Relaxed structures from a DFT study of a Si vacancy near the interface of SiO2 on Si0.75Ge0.25(001) strained to Si

They can include metastable forms and reference structures, such as a clean host or a free molecule. Learned potentials proposed many of the starting structures, and made any amorphous part.

A periodic cell (Ge20H6O69Si112, charge +1, net moment 1 μB), relaxed in r2SCAN:
207
Lattice="10.8886 0 0 0 10.8886 0 0.5327 0.1803 30.2467" pbc="T T T"
O 8.349 2.803 0.142
Si 3.78 9.458 0.508
Si 7.275 1.666 0.665
Si 4.25 4.378 0.737
Si 6.57 6.62 0.706
H 2.436 2.61 0.797
Si 9.4 3.911 0.785
Si 1.482 1.497 0.858
Si 5.28 8.143 1.898
Si 5.6 2.807 1.999
Si 8.149 5.433 2.022
Si 0.695 7.588 2.035
Si 8.212 0.097 2.114
Si 10.846 2.672 2.137
Si 2.538 5.681 2.052
Si 2.77 10.875 2.066
Si 9.68 6.78 3.243
Si 6.844 9.446 3.227
Si 4.206 1.376 3.319
Si 1.45 4.03 3.366
Si 4.111 6.78 3.427
Si 1.537 9.364 3.385
Si 9.599 1.291 3.517
Si 6.94 4.039 3.471
Si 8.306 8.165 4.619
Si 2.863 2.715 4.722
Ge 5.536 10.833 4.71
Si 8.292 2.695 4.85
Ge 5.517 5.4 4.785
Ge 10.936 5.367 4.755
Ge 0.113 10.736 4.761
Si 2.881 8.155 4.854
Ge 1.503 1.314 6.12
Ge 6.969 6.817 6.114
Ge 6.902 1.322 6.181
Si 4.153 4.041 6.181
Si 9.629 4.03 6.224
Ge 1.456 6.776 6.168
Si 4.207 9.503 6.207
Si 9.58 9.452 6.153
Si 5.522 2.705 7.548
Si 11.012 2.667 7.546
Si 8.284 5.412 7.545
Si 10.954 8.13 7.539
Si 5.581 8.158 7.544
Si 2.826 5.401 7.562
Si 8.28 10.835 7.555
Si 2.845 10.859 7.554
Si 9.629 1.329 8.915
Si 4.169 1.359 8.902
Si 1.496 4.011 8.911
Si 6.927 4.044 8.896
Si 4.195 6.796 8.899
Si 9.629 6.768 8.91
Si 1.464 9.479 8.883
Si 6.927 9.492 8.928
Si 2.87 2.709 10.305
Si 8.291 2.714 10.288
Ge 5.553 5.401 10.293
Ge 10.991 5.366 10.279
Si 8.289 8.128 10.264
Si 2.843 8.167 10.271
Ge 10.99 10.826 10.302
Ge 5.518 10.876 10.281
Ge 1.519 1.335 11.7
Ge 6.888 1.387 11.709
Si 4.21 4.043 11.716
Si 9.64 4.03 11.712
Ge 1.511 6.758 11.675
Ge 6.956 6.791 11.715
Si 9.598 9.444 11.671
Si 4.152 9.534 11.688
Si 10.941 8.069 13.021
Si 5.542 8.207 13.01
Si 8.221 10.8 13.002
Si 11.024 2.69 13.062
Si 2.904 5.411 13.085
Si 8.324 5.397 13.111
Si 2.852 10.87 13.147
Si 5.539 2.757 13.172
Si 9.596 1.266 14.274
Si 1.416 9.399 14.334
Si 1.543 4.034 14.416
Si 4.257 6.865 14.393
Si 6.873 9.502 14.438
Si 6.972 4.108 14.527
Si 9.644 6.768 14.51
Si 4.185 1.393 14.562
Si 10.895 10.728 15.602
Si 8.372 2.63 15.732
Si 2.801 8.139 15.728
Ge 11.086 5.383 15.839
Si 8.274 8.196 15.809
Si 3.03 2.955 15.935
Ge 5.768 5.726 15.857
Ge 5.58 10.9 15.914
O 1.078 0.862 16.306
Si 10.085 3.583 17.011
Si 4.205 4.582 17.085
Si 1.81 6.551 17.145
Si 3.956 9.605 17.107
Si 9.417 9.733 17.109
Si 7.295 1.139 17.179
O 2.337 2.602 17.438
Si 0.834 1.977 17.458
Ge 6.943 7.165 17.509
O 3.022 5.577 17.663
O 8.368 10.881 17.665
H 3.029 10.531 17.815
O 5.013 3.942 18.344
H 9.664 3.952 18.375
O 9.993 8.942 18.428
O 6.797 1.98 18.488
O 1.103 7.188 18.466
Si 5.358 8.57 18.61
O 0.39 1.185 18.796
Si 6.315 3.394 19.117
O 7.545 4.459 19.136
O 9.586 6.395 19.204
Si 10.627 7.651 19.187
Si 8.006 6.007 19.393
O 5.974 9.854 19.454
O 4.767 7.543 19.755
Si 10.952 1.221 20.373
O 5.84 3.152 20.628
O 9.347 1.168 20.667
O 11.018 8.121 20.686
O 0.689 2.584 20.947
Si 5.651 10.434 20.939
O 4.654 0.812 20.967
O 7.745 6.289 20.987
O 0.698 10.757 21.022
O 3.267 2.976 21.323
Si 4.566 7.7 21.358
Si 4.733 2.346 21.48
Si 10.898 9.421 21.638
O 7.034 10.944 21.584
O 1.595 4.971 21.686
O 3.045 7.278 21.709
Si 8.6 0.284 21.813
Si 1.782 3.348 21.849
O 4.926 9.232 21.764
O 9.319 9.721 21.868
O 5.523 6.717 22.198
Si 7.003 6.133 22.424
Si 2.378 6.081 22.563
O 6.942 4.595 22.947
O 5.283 2.461 23.003
O 0.703 9.123 23.058
O 8.81 1.051 23.218
O 3.548 5.253 23.331
O 1.506 2.848 23.362
O 7.692 7.026 23.597
O 1.466 6.712 23.732
Si 6.214 3.468 23.865
H 1.88 3.336 24.102
Si 0.662 8.017 24.227
O 10.066 7.522 24.543
Si 8.209 1.258 24.691
O 7.279 2.584 24.705
Si 3.951 5.133 24.877
Si 8.566 7.176 24.946
O 5.266 4.21 24.957
O 7.354 10.817 25.095
H 3.169 10.345 25.312
O 4.252 6.576 25.53
O 2.659 4.44 25.583
O 1.283 8.658 25.568
O 9.451 1.47 25.712
O 8.51 5.73 25.72
O 5.592 8.854 25.802
O 8.074 8.383 25.939
Si 7.003 9.601 26.098
Si 2.406 9.569 26.292
O 0.781 2.854 26.511
Si 4.691 7.738 26.551
Si 10.21 2.237 26.905
Si 2.063 3.746 26.912
O 3.393 8.528 27.096
Si 8.962 5.136 27.155
O 9.282 3.544 27.266
O 1.731 10.608 27.334
O 3.244 2.819 27.498
O 10.257 5.99 27.609
O 6.891 10.281 27.581
O 5.458 4.348 27.675
O 5.53 7.01 27.773
O 1.727 4.881 28.012
O 10.484 1.11 28.073
O 5.433 1.652 28.074
Si 4.646 3.046 28.235
O 7.747 5.477 28.191
Si 6.164 5.636 28.325
Si 0.867 0.215 28.603
Si 6.203 0.353 28.686
Si 0.547 5.754 28.688
O 1.151 7.177 29.13
O 0.563 9.751 29.49
O 7.359 0.985 29.61
O 1.714 1.209 29.559
O 5.17 10.357 29.563
O 4.398 3.567 29.751
H 7.751 7.46 29.794
O 10.809 4.883 29.902
O 3.058 8.836 30.037
O 5.956 5.668 30.054
Si 1.443 8.48 30.066

A periodic cell (Ge20H6O69Si112), relaxed in r2SCAN:
207
Lattice="10.8886 0 0 0 10.8886 0 0.5327 0.1803 30.2467" pbc="T T T"
O 8.369 2.768 0.154
Si 3.781 9.454 0.519
Si 7.365 1.563 0.708
Si 6.571 6.622 0.714
H 2.386 2.63 0.777
Si 9.405 3.881 0.8
Si 4.278 4.332 0.775
Si 1.455 1.499 0.871
Si 5.305 8.167 1.911
Si 8.461 10.773 1.904
Si 5.659 2.749 1.999
Si 8.149 5.423 2.021
Si 2.543 5.677 2.02
Si 0.652 7.635 2.043
Si 2.769 10.887 2.066
Si 10.831 2.655 2.176
Si 9.656 6.797 3.243
Si 6.897 9.533 3.174
Si 4.211 1.381 3.324
Si 1.449 4.041 3.359
Si 4.103 6.789 3.405
Si 1.514 9.394 3.388
Si 9.513 1.248 3.467
Si 6.938 4.034 3.477
Si 8.277 8.192 4.6
Si 2.857 2.723 4.717
Ge 10.924 5.375 4.743
Ge 0.086 10.777 4.747
Ge 5.541 10.819 4.693
Si 8.297 2.686 4.841
Ge 5.509 5.412 4.772
Si 2.871 8.167 4.836
Ge 1.492 1.325 6.114
Ge 6.96 6.831 6.102
Si 9.575 9.461 6.136
Ge 6.887 1.329 6.168
Si 9.619 4.032 6.214
Si 4.149 4.051 6.171
Ge 1.447 6.786 6.152
Si 4.201 9.514 6.194
Si 5.516 2.712 7.539
Si 11.006 2.68 7.541
Si 8.277 5.424 7.531
Si 10.945 8.141 7.527
Si 5.569 8.165 7.535
Si 8.271 10.843 7.54
Si 2.835 10.864 7.543
Si 2.817 5.412 7.55
Si 9.62 1.336 8.904
Si 4.159 1.367 8.891
Si 1.489 4.022 8.904
Si 6.92 4.054 8.884
Si 4.186 6.804 8.89
Si 9.62 6.778 8.899
Si 1.456 9.489 8.874
Si 6.919 9.499 8.916
Si 2.863 2.718 10.296
Si 8.284 2.723 10.277
Ge 5.544 5.408 10.282
Ge 10.982 5.377 10.269
Si 8.282 8.137 10.255
Si 2.834 8.176 10.262
Ge 10.979 10.834 10.293
Ge 5.51 10.884 10.27
Ge 1.51 1.343 11.69
Ge 6.881 1.394 11.699
Si 9.633 4.039 11.702
Si 4.203 4.05 11.707
Ge 1.502 6.767 11.666
Ge 6.948 6.798 11.704
Si 4.145 9.542 11.679
Si 9.589 9.453 11.663
Si 10.933 8.079 13.014
Si 5.535 8.215 13.001
Si 8.214 10.809 12.995
Si 11.018 2.699 13.052
Si 2.896 5.418 13.076
Si 8.317 5.405 13.101
Si 2.844 10.879 13.138
Si 5.532 2.764 13.164
Si 9.59 1.274 14.267
Si 1.408 9.409 14.327
Si 1.536 4.041 14.408
Si 4.25 6.873 14.384
Si 6.865 9.509 14.429
Si 6.965 4.115 14.518
Si 9.636 6.775 14.501
Si 4.176 1.4 14.555
Si 10.887 10.736 15.596
Si 8.364 2.637 15.725
Si 2.794 8.146 15.72
Ge 11.078 5.39 15.83
Ge 5.761 5.732 15.849
Si 8.264 8.203 15.802
Si 3.022 2.963 15.927
Ge 5.571 10.907 15.908
O 1.069 0.862 16.316
Si 10.076 3.592 17.004
Si 4.198 4.589 17.078
Si 1.803 6.557 17.135
Si 3.949 9.609 17.102
Si 9.407 9.739 17.1
Si 7.288 1.146 17.171
O 2.329 2.612 17.434
Si 0.826 1.988 17.455
Ge 6.934 7.172 17.503
O 3.016 5.584 17.659
O 8.361 10.887 17.663
H 3.025 10.532 17.817
O 5.004 3.949 18.341
H 9.657 3.958 18.369
O 9.986 8.95 18.422
O 6.791 1.988 18.483
O 1.097 7.194 18.459
Si 5.349 8.573 18.606
O 0.388 1.209 18.803
Si 6.308 3.401 19.111
O 7.537 4.467 19.135
O 9.58 6.404 19.201
Si 10.621 7.659 19.178
Si 7.998 6.017 19.388
O 5.962 9.86 19.453
O 4.762 7.548 19.757
Si 10.947 1.233 20.378
O 5.834 3.156 20.622
O 9.342 1.176 20.671
O 11.017 8.129 20.676
Si 5.644 10.438 20.937
O 4.648 0.818 20.972
O 0.682 2.592 20.967
O 7.744 6.296 20.986
O 0.694 10.765 21.019
O 3.263 2.983 21.32
Si 4.566 7.703 21.36
Si 4.729 2.355 21.48
Si 10.896 9.426 21.632
O 7.03 10.946 21.577
O 1.592 4.975 21.706
O 3.046 7.277 21.715
Si 8.596 0.285 21.812
O 4.921 9.237 21.764
Si 1.783 3.353 21.863
O 9.316 9.723 21.859
O 5.527 6.724 22.2
Si 7.007 6.138 22.426
Si 2.38 6.086 22.58
O 6.945 4.597 22.94
O 5.277 2.475 23.001
O 0.706 9.129 23.049
O 8.802 1.044 23.219
O 3.55 5.261 23.345
O 1.522 2.844 23.374
O 7.699 7.027 23.598
O 1.469 6.726 23.743
Si 6.215 3.476 23.865
H 1.893 3.326 24.12
Si 0.664 8.035 24.232
O 10.066 7.544 24.537
Si 8.204 1.254 24.696
O 7.277 2.582 24.696
Si 3.952 5.134 24.894
O 5.279 4.225 24.957
Si 8.572 7.182 24.952
O 7.348 10.815 25.1
H 3.189 10.344 25.303
O 4.236 6.578 25.548
O 2.668 4.417 25.586
O 1.285 8.686 25.564
O 9.453 1.475 25.701
O 8.529 5.734 25.716
O 5.592 8.844 25.808
O 8.074 8.388 25.94
Si 6.998 9.601 26.111
Si 2.416 9.592 26.294
O 0.78 2.853 26.506
Si 4.685 7.738 26.571
Si 10.209 2.237 26.904
Si 2.062 3.738 26.924
O 3.389 8.541 27.1
Si 8.96 5.137 27.162
O 9.28 3.545 27.253
O 1.747 10.654 27.311
O 3.236 2.813 27.522
O 10.249 5.991 27.629
O 6.886 10.278 27.587
O 5.429 4.353 27.685
O 5.519 7.008 27.787
O 5.429 1.643 28.049
O 1.72 4.887 28.001
O 10.477 1.101 28.055
O 7.729 5.469 28.172
Si 4.646 3.033 28.253
Si 6.148 5.629 28.347
Si 0.865 0.214 28.595
Si 6.199 0.356 28.699
Si 0.542 5.742 28.708
O 1.157 7.157 29.153
O 0.571 9.721 29.42
O 7.344 0.999 29.61
O 1.687 1.203 29.569
O 5.152 10.358 29.556
O 4.425 3.527 29.775
H 7.748 7.441 29.788
O 10.81 4.849 29.902
O 3.052 8.837 30.047
O 5.961 5.656 30.063
Si 1.437 8.48 30.071

A periodic cell (Ge20H6O69Si112, charge -1, net moment 1 μB), relaxed in r2SCAN:
207
Lattice="10.8886 0 0 0 10.8886 0 0.5327 0.1803 30.2467" pbc="T T T"
O 8.389 2.639 0.187
H 2.126 2.84 0.367
Si 3.652 9.481 0.523
Si 6.55 6.614 0.693
Si 7.464 1.393 0.772
Si 1.424 1.61 0.763
Si 9.373 3.823 0.819
Si 4.497 4.103 0.86
Si 2.738 5.442 1.725
Si 5.236 8.159 1.848
Si 2.757 0.158 2.021
Si 8.133 5.449 1.993
Si 10.5 8.776 1.975
Si 5.843 2.636 2.113
Si 8.609 10.604 2.062
Si 10.842 2.667 2.189
Si 9.557 6.934 3.2
Si 6.835 9.459 3.186
Si 4.212 1.437 3.35
Si 1.529 4.078 3.257
Si 4.008 6.733 3.26
Si 1.372 9.626 3.339
Si 9.551 1.301 3.538
Si 6.959 4.105 3.52
Ge 10.959 5.465 4.587
Si 2.746 8.175 4.634
Si 2.833 2.778 4.717
Ge 5.444 5.485 4.74
Si 8.177 8.169 4.661
Ge 5.518 10.839 4.674
Si 8.279 2.743 4.857
Ge 0.093 10.896 4.885
Si 9.659 4.111 6.138
Ge 1.415 6.84 6.091
Si 4.117 9.486 6.075
Si 9.526 9.489 6.132
Ge 1.514 1.427 6.19
Ge 6.865 1.358 6.158
Si 4.129 4.098 6.157
Ge 6.889 6.833 6.15
Si 5.487 2.744 7.514
Si 10.984 2.773 7.543
Si 8.273 5.428 7.499
Si 2.784 5.464 7.507
Si 5.48 8.2 7.503
Si 10.909 8.166 7.493
Si 2.834 10.859 7.507
Si 8.238 10.87 7.534
Si 1.431 9.507 8.835
Si 4.14 1.382 8.86
Si 9.59 1.39 8.869
Si 1.471 4.089 8.895
Si 6.91 4.067 8.853
Si 4.134 6.841 8.874
Si 9.589 6.805 8.869
Si 6.86 9.529 8.88
Ge 5.513 5.427 10.234
Si 2.79 8.206 10.242
Si 8.235 8.164 10.203
Ge 10.945 10.861 10.241
Si 2.834 2.741 10.25
Si 8.254 2.747 10.257
Ge 10.949 5.42 10.256
Ge 5.48 10.914 10.256
Ge 1.476 1.368 11.647
Si 9.549 9.477 11.616
Ge 6.857 1.419 11.686
Si 4.177 4.065 11.667
Si 9.602 4.066 11.676
Ge 1.467 6.804 11.659
Ge 6.913 6.822 11.663
Si 4.106 9.57 11.654
Si 10.982 2.72 13.014
Si 2.87 5.429 13.037
Si 10.882 8.117 12.984
Si 5.496 8.236 12.963
Si 8.19 10.82 12.967
Si 5.49 2.786 13.135
Si 8.28 5.426 13.066
Si 2.806 10.903 13.104
Si 9.565 1.29 14.237
Si 4.219 6.887 14.345
Si 1.368 9.438 14.295
Si 1.507 4.055 14.366
Si 6.829 9.525 14.396
Si 4.137 1.419 14.523
Si 6.931 4.132 14.482
Si 9.594 6.801 14.465
Si 10.848 10.752 15.575
Si 8.327 2.65 15.684
Si 2.758 8.161 15.671
Ge 11.041 5.406 15.779
Ge 5.725 5.743 15.815
Si 8.219 8.218 15.774
Si 2.987 2.983 15.891
Ge 5.531 10.919 15.876
O 1.023 0.86 16.332
Si 10.035 3.613 16.959
Si 4.162 4.605 17.045
Si 7.248 1.163 17.135
Si 1.768 6.57 17.08
Si 3.91 9.611 17.07
Si 9.361 9.752 17.068
Si 0.787 2.022 17.432
O 2.292 2.639 17.402
Ge 6.89 7.182 17.477
O 2.979 5.602 17.622
O 8.318 10.904 17.64
H 2.986 10.529 17.793
O 4.962 3.975 18.324
H 9.611 3.984 18.323
O 6.751 2.008 18.45
O 1.06 7.213 18.402
O 9.942 8.969 18.398
Si 5.295 8.567 18.585
O 0.361 1.29 18.812
Si 6.265 3.414 19.086
O 7.494 4.481 19.136
Si 10.588 7.67 19.13
O 9.549 6.413 19.16
Si 7.965 6.034 19.355
O 5.898 9.855 19.443
O 4.709 7.542 19.744
Si 10.921 1.242 20.38
O 5.79 3.15 20.598
O 11.007 8.122 20.63
O 9.316 1.154 20.669
Si 5.614 10.411 20.94
O 4.64 0.806 21.019
O 0.64 2.572 21.048
O 7.735 6.332 20.957
O 0.684 10.758 20.967
O 3.233 2.958 21.346
Si 4.536 7.675 21.35
Si 4.712 2.354 21.49
Si 10.909 9.415 21.59
O 7.021 10.879 21.564
O 3.027 7.236 21.734
Si 8.581 0.245 21.802
O 1.568 4.945 21.772
O 4.891 9.208 21.766
Si 1.764 3.324 21.92
O 9.332 9.7 21.857
O 5.508 6.692 22.175
Si 7.006 6.148 22.397
Si 2.368 6.062 22.627
O 6.981 4.6 22.897
O 5.273 2.515 23.005
O 0.769 9.124 22.983
O 8.764 1 23.21
O 1.539 2.811 23.437
O 3.531 5.24 23.401
O 7.678 7.043 23.577
Si 6.243 3.504 23.848
O 1.456 6.725 23.778
H 1.945 3.272 24.177
Si 0.672 8.071 24.2
O 10.046 7.645 24.453
Si 8.218 1.268 24.694
O 7.29 2.593 24.672
Si 3.994 5.149 24.939
Si 8.581 7.215 24.911
O 5.356 4.292 24.954
O 7.375 10.851 25.193
H 3.24 10.314 25.25
O 4.246 6.618 25.545
O 1.275 8.737 25.532
O 9.517 1.559 25.609
O 2.781 4.391 25.694
O 8.621 5.767 25.661
O 8.073 8.388 25.929
O 5.593 8.867 25.867
Si 7.013 9.602 26.163
Si 2.426 9.625 26.256
O 0.812 2.933 26.552
Si 4.669 7.756 26.608
Si 10.226 2.304 26.853
Si 2.1 3.786 27.033
Si 8.97 5.181 27.134
O 3.356 8.563 27.101
O 9.275 3.585 27.204
O 1.772 10.754 27.209
O 3.198 2.817 27.715
O 5.35 4.331 27.735
O 10.232 6.029 27.68
O 6.921 10.21 27.667
O 5.458 6.99 27.827
O 10.437 1.129 27.965
O 5.478 1.576 27.965
O 1.728 4.994 28.037
O 7.678 5.481 28.061
Si 4.689 2.947 28.311
Si 6.114 5.605 28.361
Si 0.807 0.208 28.472
Si 6.153 0.289 28.73
Si 11.383 5.74 28.794
O 11.311 9.658 29.114
O 0.985 7.122 29.441
O 5.001 10.324 29.487
O 1.565 1.073 29.583
O 7.252 0.872 29.743
O 10.746 4.696 29.841
H 7.736 7.41 29.755
O 4.704 3.225 29.889
O 6.026 5.572 30.06
Si 1.197 8.595 30.117
O 2.818 8.925 30.169

A periodic cell (Ge20H6O69Si112, charge -1, net moment 1 μB), relaxed in r2SCAN:
207
Lattice="10.8886 0 0 0 10.8886 0 0.5327 0.1803 30.2467" pbc="T T T"
O 8.376 2.752 0.157
Si 3.749 9.481 0.503
Si 7.394 1.534 0.737
H 2.266 2.738 0.652
Si 6.551 6.626 0.717
Si 9.39 3.881 0.812
Si 4.325 4.24 0.835
Si 1.425 1.55 0.851
Si 2.545 5.653 1.911
Si 5.274 8.187 1.887
Si 8.505 10.727 1.892
Si 2.763 0.058 2.04
Si 5.737 2.729 2.032
Si 8.139 5.442 2.018
Si 0.643 7.677 2.066
Si 10.814 2.67 2.193
Si 9.634 6.843 3.233
Si 6.874 9.558 3.151
Si 4.203 1.423 3.321
Si 1.45 4.079 3.326
Si 4.042 6.805 3.351
Si 1.481 9.46 3.367
Si 9.473 1.272 3.464
Si 6.937 4.076 3.498
Si 8.24 8.225 4.582
Si 2.836 2.766 4.696
Ge 10.912 5.408 4.708
Ge 5.463 5.46 4.737
Ge 5.515 10.841 4.675
Ge 10.946 10.83 4.742
Si 8.277 2.724 4.84
Si 2.838 8.202 4.788
Ge 1.486 1.36 6.103
Ge 1.433 6.816 6.123
Ge 6.935 6.852 6.079
Si 9.556 9.485 6.114
Ge 6.871 1.348 6.153
Si 4.135 4.081 6.151
Si 9.622 4.058 6.194
Si 4.18 9.522 6.167
Si 5.501 2.735 7.514
Si 10.999 2.706 7.526
Si 2.8 5.437 7.524
Si 8.261 5.441 7.501
Si 5.551 8.185 7.514
Si 10.929 8.163 7.498
Si 2.822 10.878 7.517
Si 8.255 10.86 7.521
Si 1.437 9.509 8.848
Si 4.138 1.392 8.865
Si 9.601 1.363 8.88
Si 1.474 4.052 8.885
Si 6.905 4.074 8.86
Si 4.164 6.83 8.869
Si 9.597 6.803 8.872
Si 6.898 9.522 8.896
Ge 10.959 5.403 10.245
Si 2.811 8.2 10.239
Si 8.261 8.16 10.231
Ge 5.487 10.909 10.246
Si 2.844 2.741 10.27
Si 8.264 2.745 10.254
Ge 5.523 5.426 10.255
Ge 10.958 10.854 10.267
Ge 1.484 6.787 11.646
Si 9.572 9.471 11.641
Ge 1.493 1.362 11.664
Ge 6.865 1.412 11.678
Si 4.187 4.066 11.685
Si 9.615 4.059 11.678
Ge 6.93 6.816 11.678
Si 4.125 9.563 11.656
Si 10.998 2.715 13.026
Si 10.913 8.097 12.993
Si 5.515 8.233 12.975
Si 8.199 10.824 12.974
Si 5.511 2.779 13.142
Si 2.879 5.432 13.051
Si 8.297 5.421 13.077
Si 2.824 10.896 13.115
Si 9.576 1.29 14.247
Si 1.388 9.428 14.306
Si 1.518 4.055 14.382
Si 4.231 6.89 14.358
Si 6.845 9.524 14.407
Si 4.156 1.415 14.533
Si 6.948 4.129 14.494
Si 9.614 6.791 14.478
Si 10.865 10.748 15.579
Si 8.345 2.65 15.703
Si 2.774 8.161 15.695
Ge 11.058 5.402 15.804
Ge 5.739 5.743 15.824
Si 8.239 8.214 15.783
Si 3.002 2.977 15.904
Ge 5.55 10.919 15.888
O 1.044 0.86 16.325
Si 10.056 3.604 16.982
Si 7.267 1.158 17.148
Si 4.178 4.601 17.055
Si 1.784 6.568 17.105
Si 3.931 9.617 17.085
Si 9.382 9.749 17.077
Si 0.807 2.005 17.444
O 2.31 2.627 17.414
Ge 6.91 7.179 17.486
O 2.996 5.597 17.638
O 8.339 10.9 17.648
H 3.009 10.536 17.809
O 4.982 3.965 18.325
H 9.637 3.972 18.347
O 1.077 7.205 18.43
O 9.964 8.963 18.404
O 6.77 1.999 18.463
Si 5.324 8.574 18.592
O 0.38 1.248 18.811
Si 6.285 3.41 19.092
O 7.515 4.475 19.128
O 9.562 6.413 19.18
Si 10.602 7.668 19.151
Si 7.979 6.027 19.37
O 5.938 9.857 19.447
O 4.733 7.551 19.749
Si 10.933 1.24 20.382
O 5.809 3.157 20.604
O 11.008 8.13 20.65
O 9.326 1.173 20.667
Si 5.628 10.431 20.933
O 4.636 0.815 20.977
O 0.66 2.587 21.007
O 7.737 6.306 20.972
O 0.68 10.764 21.005
O 3.247 2.976 21.324
Si 4.55 7.695 21.354
Si 4.718 2.355 21.475
Si 10.887 9.42 21.613
O 7.018 10.934 21.569
O 1.582 4.965 21.742
O 3.037 7.261 21.724
Si 8.584 0.272 21.803
O 4.905 9.23 21.762
O 9.305 9.711 21.838
Si 1.774 3.343 21.891
O 5.518 6.715 22.184
Si 7.003 6.139 22.413
Si 2.378 6.078 22.608
O 6.947 4.595 22.919
O 5.272 2.484 22.993
O 0.701 9.119 23.026
O 8.795 1.018 23.214
O 1.536 2.826 23.402
O 3.547 5.254 23.374
O 7.689 7.026 23.587
O 1.468 6.73 23.762
Si 6.221 3.478 23.855
H 1.92 3.298 24.149
Si 0.654 8.043 24.227
O 10.053 7.553 24.516
Si 8.205 1.246 24.692
O 7.283 2.577 24.672
Si 3.964 5.125 24.923
Si 8.563 7.18 24.944
O 5.303 4.231 24.956
O 7.344 10.815 25.112
H 3.181 10.35 25.318
O 2.702 4.382 25.62
O 4.243 6.575 25.561
O 1.264 8.71 25.553
O 9.464 1.484 25.675
O 8.533 5.732 25.7
O 5.583 8.852 25.836
O 8.066 8.384 25.931
Si 6.997 9.601 26.129
Si 2.398 9.599 26.304
O 0.782 2.851 26.525
Si 4.675 7.739 26.593
Si 10.202 2.238 26.899
Si 2.064 3.731 26.964
O 3.363 8.533 27.095
O 9.267 3.542 27.232
Si 8.944 5.135 27.157
O 1.724 10.658 27.314
O 3.214 2.803 27.6
O 10.227 5.99 27.633
O 6.912 10.272 27.605
O 5.359 4.373 27.704
O 5.503 7.014 27.81
O 10.438 1.088 28.035
O 5.457 1.634 27.976
O 1.704 4.908 27.999
O 7.694 5.451 28.14
Si 4.659 3.005 28.276
Si 6.12 5.626 28.374
Si 0.822 0.203 28.596
Si 6.195 0.361 28.697
Si 0.521 5.749 28.722
O 1.121 7.167 29.164
O 11.403 9.707 29.397
O 5.114 10.374 29.518
O 7.309 1.01 29.637
O 1.623 1.195 29.573
O 4.548 3.395 29.831
H 7.734 7.431 29.783
O 10.786 4.837 29.894
O 3.007 8.883 30.032
O 5.966 5.638 30.075
Si 1.397 8.492 30.089
